Relaxed structures from a DFT study of a Si dangling bond (backed by three Si, a centre of the Pb family) near the interface of SiO2 on Si(110)

They can include metastable forms and reference structures, such as a clean host or a free molecule. Learned potentials proposed many of the starting structures, and made any amorphous part.

A reaction's end (FH6O73Si152, net moment 1 μB), relaxed in HSE06:
232
Lattice="10.8886 0 0 0 11.5491 0 -0.1241 0.8352 31.0585" pbc="T T T"
Si 1.5 4.083 0.571
Si 1.504 0.333 0.676
Si 7.95 2.166 0.681
Si 2.868 6.013 0.717
Si 7.97 6.102 0.67
Si 1.417 7.849 0.685
Si 2.907 2.212 0.826
Si 8.041 9.933 0.805
Si 6.624 0.236 0.867
Si 6.696 4.143 0.868
Si 6.663 8.029 0.851
Si 2.538 9.847 1.001
Si -0.004 0.298 2.519
Si 9.487 2.197 2.501
Si 0.006 4.113 2.465
Si 9.499 6.035 2.497
Si 10.868 7.943 2.558
Si 9.532 9.901 2.615
Si 4.065 6.033 2.732
Si 5.337 0.256 2.789
Si 4.062 2.221 2.83
Si 5.417 4.127 2.804
Si 5.38 7.984 2.783
Si 4.007 9.876 2.769
Si 1.294 0.273 4.518
Si 8.165 2.197 4.495
Si 1.28 4.125 4.491
Si 8.175 6.035 4.492
Si 1.296 7.967 4.532
Si 6.814 0.262 4.597
Si 2.627 2.204 4.641
Si 6.823 4.12 4.636
Si 2.645 6.042 4.581
Si 6.822 7.966 4.611
Si 2.639 9.895 4.634
Si 8.18 9.892 4.559
Si 9.498 2.191 6.442
Si 10.843 4.123 6.44
Si 9.496 6.049 6.446
Si 5.416 0.269 6.495
Si 10.855 0.27 6.464
Si 4.049 2.196 6.51
Si 5.414 4.12 6.512
Si 4.05 6.043 6.478
Si 5.417 7.968 6.504
Si 10.855 7.966 6.475
Si 4.049 9.894 6.519
Si 9.505 9.893 6.493
Si 1.339 0.267 8.388
Si 6.771 0.27 8.411
Si 2.693 2.194 8.419
Si 8.131 2.195 8.367
Si 1.334 4.12 8.362
Si 6.773 4.12 8.42
Si 2.697 6.045 8.398
Si 8.128 6.049 8.369
Si 1.339 7.968 8.396
Si 6.767 7.97 8.427
Si 2.699 9.892 8.439
Si 8.128 9.893 8.402
Si 4.053 2.194 10.334
Si 9.5 2.193 10.282
Si -0.033 4.124 10.28
Si 5.412 4.12 10.335
Si 4.057 6.047 10.319
Si 9.498 6.05 10.282
Si -0.024 7.969 10.318
Si 9.504 9.89 10.31
Si -0.03 11.816 10.306
Si 5.412 11.817 10.33
Si 5.416 7.972 10.355
Si 4.054 9.892 10.361
Si 2.673 2.194 12.235
Si 8.137 2.191 12.2
Si 1.327 4.129 12.203
Si 6.785 4.122 12.24
Si 2.693 6.05 12.228
Si 8.142 6.051 12.205
Si 8.154 9.892 12.233
Si 1.326 11.81 12.236
Si 6.787 11.807 12.234
Si 1.332 7.973 12.255
Si 6.784 7.98 12.276
Si 2.693 9.896 12.282
Si 4.067 2.178 14.121
Si 9.519 2.188 14.095
Si -0.03 4.12 14.12
Si 5.405 4.109 14.146
Si 4.081 6.067 14.127
Si 9.499 6.057 14.117
Si 5.415 11.817 14.144
Si -0.022 7.972 14.187
Si 5.414 7.993 14.206
Si 4.035 9.9 14.226
Si 9.497 9.886 14.165
Si -0.026 11.811 14.162
Si 1.463 4.101 15.94
Si 8.204 2.195 16.02
Si 6.784 4.09 16.043
Si 2.715 6.064 16.018
Si 8.064 6.052 15.972
Si 8.075 9.902 16.043
Si 2.772 2.159 16.06
Si 1.325 11.844 16.098
Si 6.781 11.849 16.051
Si 1.299 7.963 16.151
Si 6.701 7.987 16.187
Si 2.667 9.894 16.174
Si 0.167 4.191 17.828
Si 9.496 5.936 17.784
Si 9.634 2.326 17.912
Si 9.418 9.96 17.942
Si 4.126 2.177 17.999
Si 5.461 4.104 17.996
Si 4.033 5.977 17.952
Si 10.674 7.956 17.993
Si -0.048 11.82 18.029
Si 5.458 11.79 17.995
Si 5.279 7.936 18.154
Si 3.983 9.975 18.159
O 8.603 2.76 19.125
O 8.591 5.509 19.101
H 3.223 2.189 19.186
O 0.985 4.34 19.264
O 3.089 5.929 19.294
O 8.538 10.09 19.334
O 6.429 11.695 19.322
O 6.379 4.123 19.372
O 0.853 11.61 19.391
O 3.122 10.298 19.54
O 6.083 7.666 19.585
Si 7.962 4.138 19.691
Si 1.895 5.322 20.18
Si 7.438 10.838 20.241
Si 0.28 7.914 20.278
Si 1.756 10.662 20.347
O 1.055 9.262 20.73
O 1.04 6.559 20.765
H 9.85 7.931 20.935
Si 6.107 8.182 21.111
O 6.675 9.693 21.087
O 8.301 4.136 21.245
O 8.099 11.874 21.289
O 2.487 4.482 21.41
O 1.924 11.453 21.736
O 4.621 8.235 21.764
O 6.965 7.205 22.097
O 4.94 3.945 22.309
O 3.074 2.083 22.359
Si 3.345 3.67 22.478
Si 8.716 4.597 22.712
Si 7.706 0.819 22.776
O 6.617 2.001 22.756
O 9.168 6.157 22.804
Si 2.065 0.965 22.942
O 9.945 3.71 23.241
Si 6.071 3.396 23.34
Si 8.08 7.261 23.29
O 0.698 1.684 23.43
Si 4.425 8.34 23.367
O 8.395 8.853 23.466
O 9.028 1.263 23.561
O 7.343 4.372 23.562
O 7.013 11.158 23.555
O 3.186 9.282 23.742
O 4.076 6.861 23.946
Si 10.199 2.284 23.965
O 2.93 4.071 23.998
O 5.797 8.925 24.014
Si 7.203 9.71 24.192
O 2.678 11.769 24.247
H 0.391 9.198 24.643
O 0.802 10.061 24.678
O 5.321 3.246 24.778
Si 2.402 10.258 24.767
O 7.82 6.832 24.852
Si 3.882 3.799 25.285
Si 3.61 6.687 25.491
O 10.111 2.532 25.572
O 2.013 6.95 25.657
O 7.545 9.932 25.754
O 10.292 7.128 25.905
O 4.016 5.224 26.042
O 9.051 4.872 26.143
Si 8.808 6.468 26.086
O 3.206 2.706 26.24
O 4.421 7.825 26.281
O 2.941 10.004 26.28
H 6.512 12.22 26.252
Si 0.803 7.044 26.722
Si 9.476 3.436 26.752
Si 6.737 10.882 26.801
Si 4.095 9.193 27.076
O 5.347 10.173 27.151
O 8.152 7.051 27.443
O 8.169 2.787 27.47
O 1.447 1.309 27.632
O 0.98 8.339 27.649
Si 2.682 2.336 27.706
O 0.867 5.805 27.726
O 10.517 3.596 27.982
O 7.536 10.983 28.196
O 9.927 12.063 28.397
O 2.205 3.681 28.473
O 9.689 9.463 28.533
O 3.868 1.645 28.553
Si 0.811 4.482 28.618
O 3.815 8.655 28.578
O 7.592 4.967 28.796
Si 7.482 6.559 28.822
Si 0.605 12.123 28.79
Si 7.565 3.375 28.853
O 5.933 7.029 28.901
Si 0.364 9.191 28.855
O 1.134 10.606 28.931
Si 8.96 10.86 28.895
O 6.014 2.978 28.98
Si 4.761 7.882 29.636
Si 4.836 2.189 29.71
F 3.701 10.88 29.98
O 8.319 7.057 30.129
O 0.744 1.32 30.218
O 8.385 2.885 30.171
O 0.571 4.838 30.176
H 4.517 11.306 30.216
O 0.505 8.496 30.305
O 5.512 0.948 30.546
O 3.791 6.911 30.495
O 8.814 10.924 30.496
O 5.515 8.933 30.612
O 3.988 3.077 30.744
H 5.61 5.022 30.801

A reaction's end (FH6O73Si152, net moment 1 μB), relaxed in HSE06:
232
Lattice="10.8886 0 0 0 11.5491 0 -0.1241 0.8352 31.0585" pbc="T T T"
Si 1.472 0.332 0.622
Si 1.528 4.065 0.551
Si 7.939 2.107 0.675
Si 2.86 6.017 0.694
Si 7.961 6.037 0.701
Si 1.422 7.865 0.685
Si 8.196 9.947 0.664
Si 6.63 0.136 0.838
Si 2.915 2.178 0.8
Si 2.652 9.867 0.764
Si 6.675 4.083 0.892
Si 6.642 7.962 0.966
Si -0.01 0.252 2.503
Si 9.501 2.164 2.471
Si 0.033 4.072 2.454
Si 9.527 5.992 2.485
Si 0.001 7.908 2.577
Si 9.535 9.839 2.579
Si 4.02 5.988 2.736
Si 3.949 9.865 2.735
Si 5.339 0.202 2.764
Si 4.057 2.168 2.814
Si 5.385 4.09 2.809
Si 5.288 7.953 2.84
Si 1.27 0.249 4.517
Si 8.168 2.162 4.467
Si 1.27 4.078 4.498
Si 8.173 6.009 4.471
Si 8.168 9.858 4.52
Si 6.809 0.23 4.574
Si 2.626 2.163 4.631
Si 6.823 4.089 4.617
Si 2.623 5.994 4.595
Si 1.287 7.924 4.558
Si 6.806 7.936 4.603
Si 2.604 9.868 4.62
Si 9.475 2.161 6.434
Si 10.826 4.087 6.438
Si 9.48 6.018 6.437
Si 5.417 0.241 6.479
Si 10.832 0.243 6.46
Si 4.049 2.166 6.5
Si 5.418 4.089 6.502
Si 4.048 6.009 6.474
Si 5.414 7.937 6.501
Si 10.835 7.937 6.484
Si 4.046 9.866 6.486
Si 9.485 9.864 6.469
Si 1.33 0.244 8.376
Si 6.761 0.243 8.404
Si 2.688 2.17 8.409
Si 8.117 2.169 8.363
Si 1.325 4.095 8.356
Si 6.763 4.095 8.419
Si 2.691 6.018 8.393
Si 8.117 6.023 8.364
Si 1.334 7.944 8.392
Si 6.758 7.945 8.427
Si 2.694 9.87 8.413
Si 8.12 9.868 8.389
Si 4.044 2.174 10.328
Si 9.494 2.172 10.275
Si -0.039 4.103 10.277
Si 5.403 4.101 10.334
Si 4.048 6.027 10.317
Si 9.493 6.03 10.274
Si -0.027 7.95 10.316
Si 4.046 9.873 10.345
Si 9.499 9.871 10.299
Si -0.034 11.796 10.299
Si 5.404 11.797 10.323
Si 5.408 7.952 10.355
Si 2.668 2.179 12.231
Si 8.133 2.176 12.196
Si 1.322 4.114 12.202
Si 6.78 4.108 12.237
Si 2.688 6.036 12.229
Si 8.136 6.037 12.197
Si 8.15 9.877 12.226
Si 1.32 11.795 12.232
Si 6.781 11.792 12.227
Si 1.327 7.959 12.253
Si 6.778 7.966 12.275
Si 2.688 9.881 12.271
Si 4.064 2.169 14.116
Si 9.515 2.178 14.092
Si -0.034 4.111 14.121
Si 5.404 4.1 14.147
Si 9.495 6.048 14.109
Si 4.079 6.058 14.128
Si 5.412 11.807 14.139
Si -0.026 7.963 14.186
Si 5.412 7.983 14.21
Si 4.032 9.89 14.218
Si 9.493 9.876 14.161
Si -0.03 11.801 14.161
Si 1.461 4.098 15.943
Si 8.204 2.19 16.019
Si 6.784 4.086 16.045
Si 8.065 6.049 15.966
Si 2.715 6.059 16.023
Si 8.074 9.897 16.043
Si 6.779 11.844 16.045
Si 2.77 2.155 16.056
Si 1.297 7.959 16.149
Si 1.322 11.84 16.097
Si 6.699 7.982 16.195
Si 2.664 9.889 16.169
Si 0.169 4.194 17.836
Si 9.5 5.941 17.777
Si 9.634 2.33 17.913
Si 9.417 9.966 17.943
Si 4.124 2.177 17.995
Si 5.462 4.102 18.002
Si 4.034 5.975 17.96
Si 10.675 7.963 17.994
Si -0.047 11.824 18.033
Si 5.453 11.789 17.987
Si 5.275 7.936 18.169
Si 3.979 9.974 18.158
O 8.601 2.769 19.123
O 8.576 5.52 19.081
H 3.22 2.185 19.182
O 0.984 4.345 19.274
O 3.094 5.922 19.304
O 8.536 10.1 19.334
O 6.424 11.698 19.312
O 6.378 4.123 19.38
O 0.853 11.619 19.396
O 3.121 10.305 19.538
O 6.064 7.675 19.61
Si 7.965 4.149 19.687
Si 1.894 5.326 20.192
Si 7.435 10.852 20.239
Si 0.283 7.927 20.28
Si 1.76 10.675 20.354
O 1.057 9.275 20.737
O 1.041 6.57 20.766
H 9.852 7.945 20.934
Si 6.105 8.201 21.133
O 6.676 9.71 21.091
O 8.333 4.168 21.233
O 8.09 11.901 21.276
O 2.478 4.498 21.434
O 1.939 11.47 21.739
O 4.628 8.263 21.806
O 6.971 7.232 22.119
O 4.942 3.976 22.311
O 3.085 2.103 22.372
Si 3.35 3.691 22.498
Si 8.738 4.633 22.703
Si 7.706 0.85 22.765
O 6.621 2.036 22.756
O 9.182 6.195 22.81
Si 2.072 0.986 22.947
O 9.962 3.743 23.237
Si 6.087 3.439 23.335
Si 8.089 7.289 23.309
O 0.701 1.707 23.419
Si 4.443 8.379 23.41
O 9.034 1.295 23.536
O 7.36 4.414 23.54
O 8.408 8.88 23.486
O 7.02 11.185 23.545
O 3.207 9.324 23.781
Si 10.204 2.311 23.955
O 2.951 4.088 24.024
O 4.092 6.909 24.007
O 5.817 8.96 24.054
Si 7.224 9.75 24.21
O 2.673 11.801 24.263
H 0.411 9.214 24.671
O 0.81 10.082 24.705
O 5.363 3.319 24.785
Si 2.408 10.294 24.8
O 7.828 6.854 24.869
Si 3.92 3.841 25.305
Si 3.615 6.738 25.549
O 10.106 2.548 25.56
O 2.021 7.022 25.707
O 7.582 10.004 25.764
O 10.299 7.118 25.918
O 9.039 4.877 26.149
O 4.01 5.264 26.075
Si 8.81 6.474 26.103
H 6.518 0.739 26.207
O 3.307 2.717 26.264
O 2.942 10.05 26.317
O 4.418 7.865 26.364
Si 9.476 3.442 26.751
Si 0.796 7.068 26.759
Si 6.755 10.967 26.789
Si 4.116 9.266 27.113
O 5.372 10.241 27.123
O 8.17 2.796 27.469
O 8.175 7.058 27.471
O 1.497 1.301 27.557
Si 2.733 2.317 27.701
O 0.917 5.816 27.744
O 0.883 8.369 27.693
O 10.539 3.608 27.96
O 7.543 11.118 28.188
O 9.994 12.123 28.206
O 2.231 3.657 28.466
O 3.839 1.538 28.579
Si 0.843 4.471 28.606
O 3.859 8.806 28.647
O 7.471 4.968 28.749
O 9.623 9.572 28.657
Si 0.635 12.156 28.719
Si 7.502 3.374 28.827
Si 7.454 6.561 28.826
O 5.966 2.919 28.921
O 5.932 7.109 28.899
Si 0.299 9.237 28.903
Si 8.981 11.049 28.865
O 1.12 10.63 28.959
Si 4.848 2.079 29.707
Si 4.779 7.951 29.669
O 0.745 1.368 30.148
O 8.333 2.924 30.152
O 0.589 4.814 30.166
O 8.293 6.988 30.157
O 0.45 8.515 30.337
O 8.929 11.412 30.441
O 5.584 0.908 30.529
O 3.789 6.954 30.481
F 3.523 10.748 30.568
O 4.001 2.994 30.735
O 5.544 8.927 30.708
H 5.611 4.989 30.805
H 7.977 9.4 30.984

A reaction's end (FH5O73Si152), relaxed in HSE06:
231
Lattice="10.8886 0 0 0 11.5491 0 -0.1241 0.8352 31.0585" pbc="T T T"
Si 1.527 4.095 0.544
Si 1.48 0.339 0.658
Si 7.947 2.17 0.666
Si 2.873 6.042 0.69
Si 7.972 6.092 0.659
Si 1.428 7.884 0.689
Si 2.911 2.203 0.791
Si 2.673 9.881 0.772
Si 8.062 9.934 0.817
Si 6.644 0.232 0.86
Si 6.689 4.141 0.869
Si 6.691 8.034 0.867
Si 0.04 4.122 2.449
Si 0.001 0.304 2.531
Si 9.511 2.214 2.466
Si 9.526 6.04 2.468
Si -0.004 7.96 2.575
Si 9.541 9.908 2.628
Si 4.07 6.043 2.712
Si 3.993 9.886 2.727
Si 5.343 0.255 2.777
Si 4.059 2.214 2.807
Si 5.407 4.126 2.796
Si 5.38 7.995 2.78
Si 1.296 0.287 4.526
Si 8.183 2.201 4.466
Si 1.292 4.132 4.486
Si 8.19 6.045 4.467
Si 1.301 7.964 4.548
Si 6.819 0.273 4.584
Si 2.639 2.211 4.63
Si 6.837 4.127 4.612
Si 2.658 6.046 4.57
Si 6.828 7.972 4.603
Si 2.63 9.9 4.606
Si 8.18 9.901 4.562
Si 9.5 2.199 6.427
Si 10.849 4.129 6.431
Si 9.497 6.052 6.433
Si 5.426 0.278 6.484
Si 10.853 0.277 6.466
Si 4.061 2.205 6.5
Si 5.432 4.126 6.498
Si 4.061 6.046 6.467
Si 5.427 7.972 6.495
Si 10.854 7.97 6.481
Si 4.06 9.9 6.482
Si 9.507 9.899 6.493
Si 1.346 0.274 8.381
Si 6.775 0.275 8.405
Si 2.701 2.202 8.409
Si 8.135 2.2 8.356
Si 1.339 4.125 8.355
Si 6.778 4.125 8.414
Si 2.705 6.048 8.388
Si 8.132 6.053 8.36
Si 1.348 7.972 8.392
Si 6.772 7.974 8.422
Si 2.707 9.898 8.41
Si 8.132 9.898 8.401
Si 4.056 2.199 10.327
Si 9.505 2.197 10.272
Si -0.028 4.128 10.274
Si 5.417 4.125 10.329
Si 4.06 6.05 10.313
Si 9.503 6.054 10.274
Si -0.016 7.973 10.314
Si 5.42 7.975 10.349
Si 4.059 9.897 10.341
Si 9.51 9.894 10.307
Si -0.023 11.82 10.299
Si 5.416 11.822 10.323
Si 2.678 2.197 12.228
Si 8.141 2.194 12.192
Si 1.331 4.132 12.2
Si 6.789 4.126 12.234
Si 2.697 6.053 12.225
Si 8.146 6.054 12.198
Si 8.159 9.895 12.23
Si 1.331 11.813 12.23
Si 6.79 11.81 12.228
Si 1.337 7.976 12.252
Si 6.787 7.983 12.271
Si 2.699 9.899 12.267
Si 4.071 2.181 14.114
Si 9.523 2.19 14.088
Si -0.026 4.123 14.118
Si 5.41 4.112 14.141
Si 4.084 6.069 14.126
Si 9.502 6.06 14.112
Si 5.419 11.819 14.139
Si -0.019 7.975 14.184
Si 5.418 7.994 14.202
Si 4.039 9.901 14.215
Si 9.5 9.888 14.163
Si -0.022 11.813 14.156
Si 1.464 4.103 15.941
Si 8.211 2.197 16.014
Si 6.789 4.091 16.037
Si 2.716 6.065 16.02
Si 8.07 6.052 15.971
Si 8.077 9.903 16.043
Si 6.785 11.852 16.046
Si 2.774 2.161 16.053
Si 1.3 7.965 16.149
Si 1.328 11.846 16.091
Si 6.703 7.986 16.185
Si 2.669 9.895 16.164
Si 0.175 4.192 17.837
Si 9.5 5.934 17.787
Si 9.638 2.329 17.909
Si 9.418 9.964 17.943
Si 4.128 2.177 17.992
Si 5.464 4.103 17.99
Si 4.035 5.974 17.955
Si 10.673 7.959 17.992
Si -0.045 11.821 18.022
Si 5.459 11.79 17.989
Si 5.278 7.935 18.153
Si 3.986 9.975 18.15
O 8.603 2.759 19.12
O 8.591 5.506 19.101
H 3.225 2.19 19.179
O 0.994 4.337 19.273
O 3.103 5.913 19.305
O 8.543 10.102 19.338
O 6.427 11.695 19.316
O 6.379 4.121 19.367
O 0.859 11.613 19.381
O 3.126 10.3 19.531
O 6.08 7.667 19.584
Si 7.961 4.134 19.69
Si 1.902 5.319 20.193
Si 7.434 10.843 20.243
Si 0.283 7.918 20.276
Si 1.76 10.666 20.339
O 1.06 9.266 20.722
O 1.046 6.564 20.76
H 9.856 7.935 20.938
Si 6.111 8.179 21.111
O 6.672 9.693 21.083
O 8.294 4.127 21.244
O 8.081 11.885 21.292
O 2.481 4.496 21.441
O 1.929 11.457 21.726
O 4.631 8.222 21.778
O 6.981 7.202 22.086
O 4.931 3.951 22.337
O 3.063 2.089 22.361
Si 3.336 3.673 22.507
Si 8.714 4.591 22.71
Si 7.692 0.819 22.785
O 6.602 2.001 22.782
O 9.176 6.149 22.793
Si 2.057 0.966 22.937
O 9.94 3.701 23.239
Si 8.096 7.259 23.279
O 0.685 1.676 23.423
Si 6.066 3.401 23.364
Si 4.444 8.334 23.383
O 8.414 8.851 23.447
O 9.016 1.258 23.569
O 7.343 4.375 23.565
O 7.006 11.147 23.552
O 3.214 9.288 23.751
Si 10.191 2.278 23.968
O 2.924 4.048 24.035
O 4.092 6.862 23.979
O 5.823 8.903 24.025
Si 7.224 9.701 24.189
O 2.665 11.768 24.241
H 0.385 9.181 24.628
O 0.794 10.045 24.622
O 5.327 3.263 24.808
O 7.84 6.835 24.842
Si 2.389 10.255 24.753
Si 3.883 3.793 25.324
Si 3.607 6.695 25.518
O 10.109 2.529 25.574
O 2.009 6.965 25.652
O 7.59 9.927 25.744
O 10.297 7.139 25.928
O 9.065 4.875 26.139
O 3.998 5.228 26.071
Si 8.815 6.469 26.086
H 6.659 0.706 26.26
O 3.237 2.686 26.288
O 4.393 7.837 26.33
O 2.886 10.006 26.279
Si 0.812 7.033 26.733
Si 9.468 3.434 26.752
Si 6.773 10.891 26.773
O 5.322 10.258 26.986
Si 4.09 9.251 27.056
O 8.147 2.793 27.445
O 8.142 7.04 27.437
O 1.405 1.288 27.62
Si 2.671 2.28 27.732
O 0.9 5.761 27.694
O 1 8.303 27.697
O 10.501 3.586 27.991
O 7.503 10.895 28.212
O 9.887 12.027 28.378
O 2.194 3.626 28.502
O 9.685 9.428 28.527
O 3.799 1.518 28.602
Si 0.814 4.457 28.613
O 3.871 8.824 28.6
Si 7.482 3.362 28.81
O 7.471 4.957 28.756
Si 7.439 6.553 28.801
Si 0.561 12.112 28.784
O 5.94 2.915 28.886
O 5.911 7.083 28.869
Si 0.355 9.173 28.875
Si 8.937 10.815 28.895
O 1.111 10.6 28.96
Si 4.773 7.957 29.627
Si 4.832 2.084 29.701
O 8.312 2.899 30.134
O 8.293 7.017 30.111
O 0.683 1.323 30.211
O 0.576 4.851 30.164
O 0.475 8.493 30.334
O 5.598 0.948 30.547
O 3.769 6.985 30.451
O 8.825 10.892 30.498
O 5.552 8.945 30.633
F 3.523 10.769 30.559
O 3.996 3.017 30.725
H 5.607 5.022 30.796
